Relaxed point defects in MgNa2Nb4O8 (P2/m)

Each is one defect in a periodic cell, named by the atoms that it adds and removes. Nearby atoms may have rearranged, and its site needn't be the most stable one. Unless it was free, the lattice is the bulk crystal's, which may come from another functional.

Na in place of one Nb atom (Mg6Na13Nb23O48, charge -4), loosely relaxed in r2SCAN:
90
Lattice="-10.1348 0 0.0108 -5.0674 8.8322 0.0054 0.1281 0 -11.0545" pbc="T T T"
Mg -10 2.935 -10.994
Mg -4.926 2.95 -10.998
Mg -9.998 5.883 -10.992
Mg -4.934 5.896 -10.999
Mg -4.975 8.831 -10.994
Mg -5.05 0 -10.908
O -10.852 1.485 -9.812
O -5.709 1.551 -9.838
O -10.814 4.395 -9.826
O -5.747 4.433 -9.832
O -10.778 7.282 -9.835
O -5.786 7.346 -9.813
O -8.547 -0.001 -9.718
O -3.361 0.001 -9.709
O -8.449 2.948 -9.7
O -3.352 2.968 -9.713
O -8.42 5.86 -9.711
O -3.382 5.881 -9.704
Na -6.701 -0.001 -8.461
Nb -1.641 0.002 -8.437
Nb -9.199 1.46 -8.362
Nb -4.149 1.471 -8.363
Nb -6.701 2.928 -8.43
Nb -1.631 2.954 -8.44
Nb -9.212 4.414 -8.365
Nb -4.146 4.418 -8.369
Nb -11.77 5.906 -8.425
Nb -6.7 5.876 -8.435
Nb -14.263 7.371 -8.356
Nb -9.216 7.36 -8.359
O -0.814 1.482 -7.062
O -5.882 7.351 -7.062
O -8.476 -0.001 -7.001
O -3.279 0.001 -7.036
O -5.804 1.575 -7.038
O -8.379 2.959 -7.032
O -3.276 2.966 -7.031
O -10.919 4.394 -7.046
O -5.852 4.438 -7.049
O -8.344 5.865 -7.023
O -3.312 5.873 -7.038
O -10.873 7.262 -7.033
Na -5.052 0.001 -5.646
Na -7.515 1.443 -5.627
Na -2.491 1.477 -5.557
Na -10.064 2.924 -5.554
Na -4.986 2.969 -5.551
Na -7.521 4.396 -5.552
Na -4.997 5.908 -5.56
Na -12.582 7.389 -5.62
Na -7.559 7.355 -5.552
Na -5.038 8.831 -5.553
Na -12.588 4.436 -5.548
Na -10.055 5.863 -5.546
O -6.713 0.002 -3.989
O -1.652 0.001 -3.993
O -9.206 1.473 -3.957
O -4.141 1.468 -3.959
O -11.776 2.946 -3.987
O -6.71 2.945 -3.989
O -9.205 4.414 -3.957
O -4.137 4.417 -3.966
O -11.778 5.891 -3.985
O -6.712 5.889 -3.992
O -14.276 7.358 -3.952
O -9.212 7.364 -3.954
Nb -10.925 1.47 -2.679
Nb -5.857 1.467 -2.684
Nb -10.922 4.414 -2.679
Nb -5.854 4.413 -2.685
Nb -10.928 7.361 -2.678
Nb -5.86 7.358 -2.683
Nb -8.373 2.942 -2.608
Nb -3.307 2.938 -2.612
Nb -13.442 5.884 -2.603
Nb -8.375 5.89 -2.605
Nb -13.445 8.83 -2.601
Nb -8.384 8.83 -2.597
O -6.629 0.002 -1.372
O -1.554 0 -1.37
O -11.685 2.944 -1.363
O -6.619 2.947 -1.374
O -11.689 5.882 -1.368
O -6.618 5.887 -1.368
O -9.316 1.481 -1.271
O -4.243 1.473 -1.284
O -9.307 4.416 -1.271
O -4.241 4.414 -1.274
O -9.312 7.361 -1.279
O -4.251 7.353 -1.276

Na in place of one Nb atom (Mg6Na13Nb23O48, charge +1, atomic moments summing to 0.8 μB), loosely relaxed in r2SCAN:
90
Lattice="-10.1348 0 0.0108 -5.0674 8.8322 0.0054 0.1281 0 -11.0545" pbc="T T T"
Mg -10.086 8.83 -11.024
O -0.737 1.472 -9.779
O -5.659 1.582 -9.791
O -10.807 4.385 -9.773
O -5.726 4.447 -9.785
O -10.744 7.237 -9.781
O -5.818 7.355 -9.771
O -8.431 2.889 -9.676
O -3.348 3.004 -9.679
O -8.414 5.837 -9.673
O -3.337 5.984 -9.658
O -13.677 8.814 -9.656
O -8.583 8.826 -9.623
Na -6.71 0.011 -8.556
Nb -1.7 0.004 -8.453
Nb -1.62 2.939 -8.455
Nb -6.653 2.961 -8.456
Nb -11.684 5.835 -8.451
Nb -9.255 1.442 -8.355
Nb -4.143 1.592 -8.377
Nb -9.182 4.357 -8.371
Nb -4.114 4.49 -8.376
Nb -6.685 5.867 -8.45
Nb -9.205 7.249 -8.374
Nb -4.237 7.428 -8.349
O -0.833 1.464 -7.111
O -5.766 1.566 -7.128
O -8.336 2.907 -7.074
O -3.277 2.993 -7.086
O -10.908 4.39 -7.11
O -5.835 4.435 -7.108
O -8.345 5.846 -7.082
O -13.375 5.955 -7.088
O -10.859 7.247 -7.135
O -5.917 7.362 -7.106
O -13.564 8.815 -7.053
O -8.451 8.825 -7.099
Na -7.508 1.44 -5.562
Na -10.111 8.826 -5.552
Na 0.037 0 -5.497
Na -2.499 1.466 -5.523
Na -10.056 2.923 -5.506
Na -4.99 2.964 -5.5
Na -12.592 4.441 -5.51
Na -7.52 4.396 -5.514
Na -10.057 5.866 -5.494
Na -4.982 5.907 -5.516
Na -12.574 7.393 -5.547
Na -7.567 7.364 -5.513
O -6.712 0.001 -3.977
O -1.657 0 -3.99
O -9.205 1.469 -3.951
O -4.149 1.467 -3.954
O -6.71 2.939 -3.982
O -1.646 2.944 -3.999
O -9.205 4.41 -3.954
O -4.138 4.421 -3.959
O -11.777 5.893 -3.979
O -6.711 5.89 -3.991
O -14.273 7.362 -3.946
O -9.216 7.36 -3.948
Nb -10.928 1.472 -2.678
Nb -5.859 1.471 -2.675
Nb -10.923 4.412 -2.676
Nb -5.856 4.418 -2.68
Nb -10.927 7.358 -2.67
Nb -5.861 7.358 -2.682
Nb -8.377 -0.001 -2.601
Nb -8.371 2.94 -2.603
Nb -3.304 2.943 -2.61
Nb -13.438 5.89 -2.599
Nb -8.372 5.887 -2.603
Nb -8.382 8.831 -2.597
O -1.568 -0.001 -1.366
O -11.692 2.943 -1.355
O -6.625 2.95 -1.362
O -11.693 5.88 -1.357
O -6.621 5.891 -1.359
O -11.706 8.831 -1.351
O -9.317 1.469 -1.259
O -4.243 1.471 -1.263
O -9.308 4.408 -1.253
O -4.236 4.425 -1.258
O -9.311 7.361 -1.256
O -4.249 7.363 -1.264
Mg -0.038 0 -0.022
Mg -10.117 2.924 -0.011
Mg -5.046 2.96 -0.028
Mg -10.112 5.873 -0.026
Mg -5.039 5.908 -0.01

Na in place of one Nb atom (Mg6Na13Nb23O48, charge -1, atomic moments summing to 0.8 μB), loosely relaxed in r2SCAN:
90
Lattice="-10.1348 0 0.0108 -5.0674 8.8322 0.0054 0.1281 0 -11.0545" pbc="T T T"
Mg -5.03 0 -10.978
Mg -9.993 2.931 -11.032
Mg -9.99 5.878 -11.041
Mg -4.927 5.901 -11.038
Mg -4.978 8.83 -11.039
O -10.863 1.479 -9.779
O -5.689 1.573 -9.812
O -10.808 4.39 -9.795
O -5.742 4.438 -9.797
O -10.757 7.264 -9.803
O -5.793 7.349 -9.789
O -8.586 0.005 -9.678
O -3.417 0.002 -9.68
O -8.435 2.907 -9.678
O -3.354 2.972 -9.691
O -8.422 5.857 -9.684
O -3.37 5.925 -9.681
Na -6.703 0.001 -8.506
Nb -9.246 1.436 -8.354
Nb -4.152 1.512 -8.371
Nb -1.63 2.95 -8.449
Nb -6.655 2.952 -8.445
Nb -9.195 4.387 -8.369
Nb -4.131 4.44 -8.374
Nb -11.722 5.879 -8.441
Nb -6.698 5.881 -8.444
Nb -9.22 7.32 -8.366
Nb -4.179 7.396 -8.36
Nb -6.736 8.83 -8.442
O -3.318 0.001 -7.066
O -0.824 1.474 -7.096
O -5.801 1.584 -7.086
O -8.347 2.923 -7.063
O -3.28 2.968 -7.065
O -10.914 4.393 -7.085
O -5.847 4.436 -7.093
O -13.417 5.91 -7.061
O -8.348 5.86 -7.061
O -10.867 7.255 -7.087
O -5.893 7.355 -7.086
O -8.497 0.005 -7.038
Na -5.044 0 -5.597
Na -7.516 1.443 -5.583
Na -12.584 7.391 -5.581
Na -2.491 1.473 -5.536
Na -10.058 2.924 -5.533
Na -4.989 2.968 -5.523
Na -12.59 4.437 -5.531
Na -7.523 4.396 -5.536
Na -10.058 5.864 -5.521
Na -4.991 5.908 -5.538
Na -7.559 7.359 -5.532
Na -5.038 8.83 -5.514
O -6.713 0.001 -3.983
O -1.655 0.001 -3.989
O -9.207 1.47 -3.951
O -4.145 1.468 -3.957
O -6.711 2.942 -3.986
O -1.643 2.945 -3.998
O -9.205 4.411 -3.955
O -4.137 4.42 -3.961
O -11.779 5.892 -3.981
O -6.711 5.888 -3.992
O -9.212 7.362 -3.952
O -14.274 7.36 -3.946
Nb -10.927 1.471 -2.677
Nb -5.857 1.47 -2.68
Nb -10.923 4.413 -2.677
Nb -5.855 4.415 -2.682
Nb -10.925 7.359 -2.675
Nb -5.86 7.358 -2.683
Nb -8.371 2.941 -2.603
Nb -3.304 2.941 -2.61
Nb -13.439 5.888 -2.599
Nb -8.371 5.887 -2.604
Nb -13.443 8.831 -2.596
Nb -8.381 8.831 -2.597
O -6.63 0 -1.362
O -1.561 0 -1.368
O -11.688 2.943 -1.357
O -6.621 2.948 -1.367
O -11.69 5.884 -1.362
O -6.62 5.888 -1.362
O -9.317 1.473 -1.262
O -4.243 1.473 -1.274
O -9.308 4.413 -1.26
O -4.24 4.42 -1.265
O -9.311 7.36 -1.268
O -4.249 7.359 -1.268
Mg -5.047 2.953 0.006

Na in place of one Nb atom (Mg6Na13Nb23O48, charge -3, atomic moments summing to 0.8 μB), loosely relaxed in r2SCAN:
90
Lattice="-10.1348 0 0.0108 -5.0674 8.8322 0.0054 0.1281 0 -11.0545" pbc="T T T"
Mg 0.092 0 -11.006
Mg -10.003 2.934 -11.002
Mg -4.924 2.95 -11.005
Mg -9.992 5.882 -11
Mg -4.935 5.898 -11.005
Mg -10.115 8.831 -10.916
O -10.856 1.485 -9.803
O -5.7 1.555 -9.822
O -10.812 4.396 -9.82
O -5.746 4.435 -9.822
O -10.769 7.275 -9.818
O -5.789 7.348 -9.809
O -8.45 2.943 -9.7
O -3.351 2.97 -9.706
O -8.417 5.861 -9.702
O -3.38 5.892 -9.701
O -13.629 8.829 -9.697
O -8.446 8.831 -9.692
Na -11.776 8.831 -8.475
Nb -1.647 0.002 -8.439
Nb -9.207 1.462 -8.36
Nb -4.149 1.491 -8.363
Nb -6.699 2.931 -8.435
Nb -1.628 2.956 -8.442
Nb -9.207 4.406 -8.365
Nb -4.141 4.426 -8.37
Nb -11.762 5.895 -8.43
Nb -6.694 5.881 -8.437
Nb -9.213 7.343 -8.359
Nb -4.144 7.374 -8.365
O -0.817 1.483 -7.072
O -5.801 1.572 -7.061
O -10.917 4.395 -7.055
O -5.852 4.437 -7.063
O -10.87 7.258 -7.057
O -5.886 7.353 -7.066
O -8.376 2.953 -7.035
O -3.275 2.967 -7.041
O -8.342 5.864 -7.035
O -3.304 5.881 -7.044
O -13.551 8.828 -7.009
O -8.358 8.83 -7.038
Na 0.03 0 -5.553
Na -7.516 1.441 -5.62
Na -2.491 1.475 -5.555
Na -10.064 2.924 -5.55
Na -4.988 2.968 -5.55
Na -7.522 4.397 -5.55
Na -4.996 5.908 -5.557
Na -12.582 7.389 -5.613
Na -10.115 8.83 -5.629
Na -12.589 4.436 -5.545
Na -10.056 5.864 -5.545
Na -7.558 7.356 -5.548
O -6.713 0.001 -3.984
O -1.652 0.001 -3.989
O -9.206 1.47 -3.952
O -4.143 1.467 -3.957
O -6.711 2.941 -3.986
O -1.644 2.944 -3.994
O -9.206 4.412 -3.954
O -4.138 4.419 -3.96
O -11.778 5.893 -3.98
O -6.711 5.89 -3.989
O -9.211 7.363 -3.951
O -14.274 7.36 -3.947
Nb -10.925 1.471 -2.679
Nb -5.855 1.469 -2.682
Nb -10.924 4.414 -2.679
Nb -5.856 4.415 -2.684
Nb -10.923 7.359 -2.676
Nb -5.857 7.358 -2.684
Nb -8.372 2.94 -2.606
Nb -3.307 2.941 -2.611
Nb -13.439 5.889 -2.601
Nb -8.374 5.888 -2.605
Nb -13.443 8.83 -2.598
Nb -8.381 8.83 -2.597
O -6.627 0 -1.369
O -1.555 0 -1.372
O -11.688 2.943 -1.364
O -6.62 2.947 -1.373
O -11.688 5.885 -1.367
O -6.62 5.889 -1.369
O -9.316 1.476 -1.273
O -4.242 1.474 -1.283
O -9.308 4.415 -1.272
O -4.241 4.419 -1.277
O -9.309 7.359 -1.278
O -4.248 7.357 -1.278

Na in place of one O atom (Mg6Na13Nb24O47, charge +1), loosely relaxed in r2SCAN:
90
Lattice="-10.1348 0 0.0108 -5.0674 8.8322 0.0054 0.1281 0 -11.0545" pbc="T T T"
Na -7.5 1.419 -11.016
Mg -10.121 2.96 -11.025
Mg -4.846 2.954 -11.027
Mg -10.019 5.876 -11.022
Mg -4.943 5.875 -11.031
Mg -9.903 8.793 -11.023
Mg -5.168 8.8 -11.043
O -5.733 1.448 -9.765
O -10.841 1.461 -9.756
O -10.838 4.41 -9.761
O -5.753 4.392 -9.766
O -5.767 7.342 -9.767
O -10.823 7.366 -9.752
O -8.456 2.91 -9.681
O -3.364 2.933 -9.656
O -8.45 5.871 -9.665
O -3.383 5.893 -9.67
O -8.426 8.819 -9.649
Nb -6.69 2.935 -8.406
Nb -1.63 2.938 -8.411
Nb -11.768 5.884 -8.419
Nb -6.699 5.869 -8.422
Nb -4.14 7.359 -8.358
Nb -11.748 8.812 -8.378
Nb -6.693 8.819 -8.406
Nb -9.213 1.445 -8.338
Nb -4.131 1.461 -8.333
Nb -9.216 4.4 -8.347
Nb -4.145 4.412 -8.344
Nb -9.206 7.34 -8.334
O -5.857 1.458 -7.054
O -0.792 1.452 -7.072
O -10.927 4.407 -7.069
O -5.859 4.407 -7.072
O -5.852 7.347 -7.077
O -8.357 2.924 -7.04
O -3.291 2.936 -7.037
O -13.426 5.886 -7.035
O -8.359 5.863 -7.041
O -10.926 7.334 -7.049
O -13.426 8.815 -7.026
O -8.357 8.812 -7.031
Na -7.549 1.453 -5.497
Na -2.481 1.456 -5.509
Na -10.082 2.929 -5.507
Na -5.014 2.933 -5.5
Na -7.547 4.395 -5.501
Na -2.481 4.41 -5.508
Na -10.082 5.866 -5.496
Na -5.014 5.871 -5.506
Na -12.618 7.341 -5.491
Na -7.547 7.333 -5.503
Na -10.079 8.809 -5.492
Na -5.011 8.811 -5.508
O -6.736 2.929 -3.956
O -1.668 2.934 -3.977
O -6.735 5.862 -3.959
O -11.805 8.813 -3.951
O -6.737 8.812 -3.975
O -9.238 1.454 -3.936
O -4.169 1.457 -3.945
O -9.236 4.403 -3.93
O -4.17 4.403 -3.929
O -11.805 5.877 -3.949
O -9.24 7.335 -3.929
O -4.17 7.334 -3.935
Nb -5.877 1.454 -2.667
Nb -0.826 1.456 -2.683
Nb -10.954 4.403 -2.657
Nb -5.889 7.334 -2.668
Nb -8.409 2.934 -2.597
Nb -3.329 2.929 -2.602
Nb -5.883 4.398 -2.65
Nb -13.466 5.872 -2.571
Nb -8.397 5.867 -2.58
Nb -10.953 7.339 -2.647
Nb -13.48 8.803 -2.594
Nb -8.405 8.812 -2.606
O -6.69 8.818 -1.368
O -4.254 1.456 -1.253
O -11.732 2.924 -1.348
O -6.647 2.911 -1.313
O -11.716 5.872 -1.33
O -6.649 5.873 -1.338
O -11.712 8.821 -1.312
O -9.37 1.447 -1.226
O -9.343 4.392 -1.239
O -4.258 4.403 -1.243
O -9.326 7.342 -1.243
O -4.285 7.362 -1.237

Na in place of one O atom (Mg6Na13Nb24O47, charge -1), loosely relaxed in r2SCAN:
90
Lattice="-10.1348 0 0.0108 -5.0674 8.8322 0.0054 0.1281 0 -11.0545" pbc="T T T"
Mg -4.82 0.036 -11.018
Mg -0.094 0.011 -11.01
Mg -4.938 2.95 -11.023
Mg -10.001 2.956 -11.024
Mg -9.928 5.885 -11.014
Mg -5.049 5.862 -11.026
Na -12.586 7.483 -10.975
O -10.85 1.503 -9.811
O -5.708 1.472 -9.791
O -5.764 4.399 -9.792
O -10.82 4.454 -9.787
O -5.841 7.327 -9.801
O -10.768 7.4 -9.797
O -8.423 2.944 -9.714
O -3.364 2.96 -9.697
O -8.427 5.886 -9.675
O -3.423 5.914 -9.736
O -8.402 8.828 -9.667
Nb -6.647 0.052 -8.371
Nb -9.176 1.434 -8.433
Nb -4.103 1.485 -8.351
Nb -6.675 2.923 -8.431
Nb -1.613 2.961 -8.446
Nb -9.208 4.407 -8.358
Nb -4.137 4.432 -8.369
Nb -11.78 5.945 -8.406
Nb -6.707 5.87 -8.412
Nb -4.204 7.398 -8.38
Nb -6.686 8.818 -8.405
Nb -9.191 7.36 -8.33
O -8.362 0.01 -7.058
O -0.771 1.465 -7.092
O -8.341 2.933 -7.053
O -3.267 2.964 -7.052
O -10.921 4.417 -7.075
O -5.845 4.411 -7.074
O -5.808 1.514 -7.025
O -13.411 5.888 -7.035
O -8.362 5.865 -7.026
O -10.904 7.327 -7.022
O -5.888 7.349 -7.041
O -8.348 8.827 -7.019
Na -10.061 2.94 -5.553
Na -10.07 0.01 -5.545
Na -5.003 0.005 -5.532
Na -7.537 1.482 -5.54
Na -2.461 1.486 -5.541
Na -4.986 2.963 -5.528
Na -12.592 4.431 -5.529
Na -7.53 4.403 -5.533
Na -10.073 5.872 -5.521
Na -4.997 5.895 -5.549
Na -12.613 7.372 -5.534
Na -7.551 7.354 -5.521
O -6.723 0.017 -3.986
O -1.657 0.013 -4.001
O -9.223 1.493 -3.959
O -4.155 1.485 -3.959
O -11.784 2.964 -3.977
O -6.72 2.95 -3.981
O -4.151 4.417 -3.961
O -11.79 5.899 -3.972
O -6.725 5.888 -3.993
O -14.294 7.367 -3.956
O -9.228 7.364 -3.956
O -9.224 4.42 -3.945
Nb -10.938 1.482 -2.68
Nb -5.871 1.482 -2.675
Nb -10.939 4.426 -2.661
Nb -5.872 4.416 -2.683
Nb -10.94 7.372 -2.678
Nb -5.88 7.36 -2.695
Nb -8.403 0.02 -2.623
Nb -3.326 0.007 -2.627
Nb -3.315 2.949 -2.605
Nb -8.386 2.95 -2.597
Nb -13.468 5.885 -2.608
Nb -8.389 5.892 -2.612
O -1.601 0.002 -1.387
O -11.699 2.951 -1.352
O -6.631 2.951 -1.355
O -6.651 5.894 -1.371
O -6.633 0.009 -1.34
O -9.334 1.472 -1.256
O -4.244 1.482 -1.267
O -9.318 4.429 -1.253
O -4.265 4.424 -1.264
O -11.71 5.922 -1.32
O -9.314 7.373 -1.265
O -4.289 7.368 -1.253

Mg in place of one Nb atom (Mg7Na12Nb23O48, charge +1), loosely relaxed in r2SCAN:
90
Lattice="-10.1348 0 0.0108 -5.0674 8.8322 0.0054 0.1281 0 -11.0545" pbc="T T T"
Mg -10.048 8.83 -11.038
O -10.841 1.474 -9.774
O -5.709 1.483 -9.759
O -10.824 4.411 -9.786
O -5.75 4.423 -9.791
O -10.79 7.345 -9.755
O -5.781 7.356 -9.778
O -8.441 2.931 -9.688
O -3.36 2.979 -9.686
O -8.424 5.856 -9.679
O -3.362 5.92 -9.682
O -13.554 8.819 -9.633
O -8.532 8.822 -9.633
Mg -6.737 0.012 -8.517
Nb -1.666 0 -8.452
Nb -6.698 2.945 -8.453
Nb -1.62 2.954 -8.455
Nb -9.229 1.453 -8.36
Nb -4.129 1.579 -8.377
Nb -9.205 4.383 -8.37
Nb -4.139 4.453 -8.375
Nb -11.75 5.854 -8.449
Nb -6.681 5.87 -8.45
Nb -9.2 7.257 -8.37
Nb -4.182 7.391 -8.36
O -5.815 1.469 -7.169
O -10.901 7.364 -7.166
O -0.813 1.475 -7.11
O -8.35 2.938 -7.066
O -3.283 2.972 -7.08
O -10.925 4.413 -7.097
O -5.855 4.416 -7.104
O -13.407 5.907 -7.069
O -8.348 5.862 -7.077
O -5.888 7.357 -7.103
O -13.474 8.821 -7.094
O -8.421 8.824 -7.096
Na -7.518 1.45 -5.559
Na 0.062 0 -5.521
Na -2.481 1.464 -5.523
Na -10.061 2.937 -5.511
Na -5.006 2.942 -5.522
Na -12.6 4.428 -5.506
Na -7.529 4.405 -5.513
Na -10.072 5.895 -5.516
Na -4.993 5.895 -5.517
Na -12.585 7.382 -5.549
Na -7.55 7.365 -5.515
Na -10.099 8.829 -5.545
O -6.712 0.001 -3.982
O -1.649 -0.001 -3.986
O -4.144 1.469 -3.952
O -6.71 2.939 -3.983
O -1.646 2.942 -3.99
O -4.143 4.413 -3.954
O -11.778 5.894 -3.979
O -6.712 5.89 -3.983
O -9.207 1.47 -3.95
O -9.21 4.418 -3.949
O -14.275 7.359 -3.945
O -9.212 7.362 -3.946
Nb -10.926 1.471 -2.673
Nb -5.86 1.469 -2.679
Nb -10.928 4.416 -2.675
Nb -5.86 4.416 -2.679
Nb -10.929 7.361 -2.673
Nb -5.858 7.36 -2.679
Nb -3.308 0 -2.6
Nb -8.371 2.943 -2.604
Nb -3.304 2.942 -2.605
Nb -13.437 5.889 -2.598
Nb -8.371 5.89 -2.599
Nb -13.439 8.83 -2.599
O -6.634 0 -1.362
O -1.555 -0.001 -1.362
O -11.691 2.944 -1.355
O -6.627 2.944 -1.362
O -11.694 5.888 -1.357
O -6.622 5.889 -1.36
O -9.31 1.47 -1.259
O -4.247 1.47 -1.259
O -9.314 4.418 -1.256
O -4.243 4.416 -1.261
O -9.315 7.363 -1.254
O -4.243 7.361 -1.263
Mg -10.124 0 0.006
Mg -10.123 2.94 -0.007
Mg -5.08 2.939 -0.008
Mg -10.142 5.898 -0.005
Mg -5.053 5.892 -0.01

Mg in place of one Nb atom (Mg7Na12Nb23O48, charge -1), loosely relaxed in r2SCAN:
90
Lattice="-10.1348 0 0.0108 -5.0674 8.8322 0.0054 0.1281 0 -11.0545" pbc="T T T"
Mg -9.983 0.001 -11.012
Mg -10.002 2.944 -11.029
Mg -4.943 2.934 -11.025
Mg -10.012 5.899 -11.019
Mg -4.937 5.891 -11.033
Mg -10.066 8.831 -10.984
O -10.834 1.478 -9.781
O -5.736 1.49 -9.763
O -10.82 4.407 -9.798
O -5.757 4.423 -9.795
O -10.805 7.338 -9.765
O -5.769 7.359 -9.795
O -8.451 2.938 -9.691
O -3.366 2.954 -9.691
O -8.432 5.876 -9.681
O -3.383 5.894 -9.691
O -8.456 8.828 -9.684
O -13.539 8.829 -9.641
Nb -1.644 0.002 -8.444
Nb -9.216 1.464 -8.356
Nb -4.143 1.491 -8.369
Nb -6.697 2.938 -8.445
Nb -1.627 2.954 -8.446
Nb -9.211 4.402 -8.364
Nb -4.145 4.422 -8.369
Nb -11.765 5.881 -8.439
Nb -6.691 5.888 -8.44
Nb -9.209 7.34 -8.365
Nb -4.154 7.365 -8.36
Mg -11.795 8.821 -8.446
O -5.848 1.487 -7.142
O -0.805 1.482 -7.093
O -3.285 2.951 -7.059
O -10.924 4.41 -7.075
O -5.862 4.419 -7.087
O -8.354 5.879 -7.058
O -3.297 5.886 -7.057
O -10.919 7.343 -7.135
O -5.879 7.358 -7.078
O -13.472 8.829 -7.06
O -8.365 2.944 -7.045
O -8.368 8.829 -7.05
Na -5.028 0.001 -5.569
Na -7.528 1.452 -5.566
Na -12.593 7.377 -5.563
Na 0.058 -0.001 -5.543
Na -2.476 1.47 -5.534
Na -10.067 2.94 -5.526
Na -5.01 2.937 -5.544
Na -12.601 4.423 -5.523
Na -7.534 4.41 -5.53
Na -10.076 5.896 -5.539
Na -5.002 5.894 -5.533
Na -7.547 7.362 -5.527
O -6.711 0.001 -3.982
O -1.646 0.001 -3.982
O -4.143 1.467 -3.952
O -6.711 2.941 -3.983
O -1.644 2.943 -3.985
O -4.143 4.412 -3.955
O -11.779 5.891 -3.977
O -6.711 5.89 -3.98
O -9.207 1.471 -3.949
O -9.209 4.419 -3.949
O -14.275 7.359 -3.943
O -9.211 7.363 -3.946
Nb -10.923 1.469 -2.669
Nb -5.857 1.468 -2.676
Nb -10.924 4.415 -2.67
Nb -5.856 4.412 -2.676
Nb -10.925 7.36 -2.67
Nb -5.856 7.359 -2.674
Nb -8.372 2.943 -2.6
Nb -3.308 2.94 -2.602
Nb -13.441 5.886 -2.594
Nb -8.374 5.889 -2.597
Nb -13.441 8.83 -2.595
Nb -8.375 8.831 -2.589
O -6.629 -0.001 -1.358
O -1.547 0 -1.358
O -11.689 2.944 -1.353
O -6.623 2.943 -1.359
O -11.692 5.888 -1.355
O -6.621 5.887 -1.359
O -9.309 1.474 -1.257
O -4.249 1.47 -1.26
O -9.311 4.42 -1.256
O -4.245 4.413 -1.26
O -9.315 7.361 -1.256
O -4.241 7.359 -1.262

Mg in place of one Nb atom (Mg7Na12Nb23O48, charge -3), loosely relaxed in r2SCAN:
90
Lattice="-10.1348 0 0.0108 -5.0674 8.8322 0.0054 0.1281 0 -11.0545" pbc="T T T"
Mg -10.01 2.946 -11.003
Mg -4.956 2.926 -10.993
Mg -10.027 5.906 -10.988
Mg -4.942 5.884 -11.008
Mg -15.04 8.831 -10.977
Mg -5.017 0.001 -10.945
O -10.827 1.475 -9.812
O -5.753 1.487 -9.815
O -10.827 4.408 -9.82
O -5.758 4.422 -9.828
O -10.822 7.347 -9.81
O -5.759 7.353 -9.814
O -8.443 -0.001 -9.689
O -3.347 0.001 -9.717
O -3.369 2.949 -9.716
O -8.456 2.962 -9.703
O -8.439 5.88 -9.712
O -3.389 5.868 -9.707
Mg -6.711 0.002 -8.431
Nb -1.623 0 -8.445
Nb -9.191 1.477 -8.365
Nb -4.147 1.452 -8.369
Nb -6.719 2.93 -8.436
Nb -1.635 2.949 -8.444
Nb -9.222 4.428 -8.367
Nb -4.153 4.403 -8.371
Nb -11.788 5.906 -8.431
Nb -6.703 5.883 -8.439
Nb -14.255 7.357 -8.359
Nb -9.213 7.382 -8.364
O -5.854 1.492 -7.078
O -0.801 1.477 -7.069
O -10.929 4.409 -7.055
O -5.86 4.425 -7.058
O -10.923 7.346 -7.075
O -5.867 7.354 -7.067
O -8.389 -0.001 -7.036
O -3.268 0 -7.041
O -3.287 2.947 -7.036
O -8.383 2.966 -7.036
O -8.356 5.882 -7.03
O -3.316 5.864 -7.041
Na -5.033 0.001 -5.615
Na -7.524 1.453 -5.599
Na -10.07 2.935 -5.551
Na -5.005 2.938 -5.568
Na -7.531 4.407 -5.55
Na -10.075 5.895 -5.563
Na -5.002 5.897 -5.556
Na -12.592 7.379 -5.593
Na -5.004 8.831 -5.566
Na -2.477 1.472 -5.55
Na -12.599 4.424 -5.545
Na -7.545 7.359 -5.546
O -6.71 0.001 -3.987
O -1.644 0 -3.986
O -9.208 1.472 -3.954
O -4.14 1.467 -3.954
O -6.712 2.943 -3.988
O -1.644 2.944 -3.99
O -9.209 4.418 -3.954
O -4.141 4.413 -3.96
O -11.78 5.892 -3.983
O -6.712 5.89 -3.984
O -14.275 7.359 -3.948
O -9.208 7.364 -3.948
Nb -10.923 1.47 -2.674
Nb -5.857 1.468 -2.684
Nb -10.925 4.416 -2.678
Nb -5.856 4.412 -2.683
Nb -10.925 7.361 -2.678
Nb -5.856 7.358 -2.679
Nb -8.372 2.943 -2.607
Nb -3.308 2.94 -2.607
Nb -13.441 5.885 -2.601
Nb -8.374 5.889 -2.601
Nb -13.439 8.831 -2.602
Nb -8.375 8.831 -2.593
O -6.625 0.001 -1.375
O -11.687 2.945 -1.362
O -6.622 2.943 -1.372
O -11.691 5.888 -1.366
O -6.619 5.886 -1.367
O -6.61 8.831 -1.362
O -9.308 1.476 -1.271
O -4.248 1.471 -1.278
O -9.313 4.417 -1.273
O -4.244 4.415 -1.278
O -9.316 7.362 -1.272
O -4.241 7.357 -1.276
